Relaxed structures from a DFT study of the gas-phase protolysis TaCl5 + N2H4 → Ta(NH2NH)Cl4 + HCl

They can include metastable forms and fragments. Learned potentials proposed many of the starting structures.

A free molecule (4 Cl, 3 H, 2 N and 1 Ta atoms, singlet), relaxed in ωB97X-D3(BJ):
10
pbc="F F F"
Ta -0.323 -0.47 0.7
Cl -0.685 -1.99 2.45
Cl -0.514 -2.231 -0.793
Cl 1.505 0.348 1.867
Cl -2.337 0.493 1.293
N -0.356 0.945 -0.646
H -0.708 1.743 -1.154
N 0.86 0.364 -1.005
H 0.869 -0.123 -1.896
H 1.688 0.921 -0.816

The reactants' complex (5 Cl, 4 H, 2 N and 1 Ta atoms, singlet), relaxed in ωB97X-D3(BJ):
12
pbc="F F F"
Ta -0.41 0.005 1.244
Cl -2.573 -0.569 0.6
Cl 0.056 -2.266 1.482
Cl 1.884 0.431 1.279
Cl -0.778 2.144 0.393
Cl -0.832 0.476 3.421
N 0.852 0.392 -1.827
H 1.731 0.499 -1.326
H 0.417 1.311 -1.772
N 0.04 -0.465 -0.991
H -0.852 -0.569 -1.47
H 0.465 -1.389 -1.032

An intermediate (5 Cl, 4 H, 2 N and 1 Ta atoms, singlet), relaxed in ωB97X-D3(BJ):
12
pbc="F F F"
Ta 0.719 -0.236 1.116
Cl -2.545 -0.736 -1.656
Cl 2.35 -1.813 1.23
Cl 2.239 1.402 0.376
Cl -1.008 -1.684 1.359
Cl 0.37 0.859 3.076
N 0.179 -0.213 -0.987
H -0.606 -0.804 -1.421
H 0.807 0.176 -1.683
N -0.571 0.799 -0.289
H -0.35 1.738 -0.606
H -1.583 0.512 -0.515
